Relaxed point defects in HgCdOSe (Pca21)

Each is one defect in a periodic cell, named by the atoms that it adds and removes. Nearby atoms may have rearranged, and its site needn't be the most stable one. Unless it was free, the lattice is the bulk crystal's, which may come from another functional.

One Cd vacancy (Cd11Hg12O12Se12), relaxed in r2SCAN:
47
Lattice="-6.7013 0 6.4333 0 -7.9675 6.4333 6.7013 0 12.8666" pbc="T T T"
Hg -0.108 -1.229 3.695
O -0.81 -4.145 5.764
Se -0.196 -2.477 6.081
Hg -2.567 -1.285 6.471
Cd -2.545 -4.629 7.102
Se -2.892 -1.564 9.149
O -2.781 -4.919 9.233
O -6.184 -3.316 9.23
Se 3.817 -1.464 9.215
Hg -3.071 -7.016 9.44
Hg 0.126 -1.293 9.359
Se 0.437 -6.748 9.528
O 0.441 -3.341 9.581
Cd -4.369 -3.657 10.288
Cd 2.435 -3.608 10.31
Cd -1.253 -4.082 10.676
O -3.084 -3.588 12.004
Se -3.598 -6.96 12.307
Se -0.257 -1.176 12.269
Se 3.328 -7.026 12.453
O 2.721 -3.294 12.514
Hg 1.051 -6.115 12.617
O -0.482 -4.717 12.688
Hg 3.395 -1.179 12.773
Hg -2.838 -1.66 13.015
Hg -5.876 -7.427 13.49
Cd 4.206 -4.583 13.484
Cd -2.473 -4.964 13.649
Cd 0.795 -3.116 13.671
Se 0.316 -6.825 15.329
Se 3.943 -1.5 15.537
O 3.794 -4.871 15.618
O -2.77 -4.967 15.818
O 0.575 -3.272 15.825
Hg 2.959 -6.964 15.951
Hg -3.341 -7.105 16.101
Hg -0.193 -1.133 16.244
Cd 5.782 -4.789 16.49
Cd -0.767 -4.743 16.781
Cd 2.543 -3.43 16.808
Se 2.974 -6.679 18.688
O 2.793 -3.239 18.942
Se -0.557 -1.354 18.867
O -0.542 -4.771 18.95
Hg 0.297 -6.783 19.524
Cd 0.87 -3.312 19.944
Se 0.673 -6.74 22.162
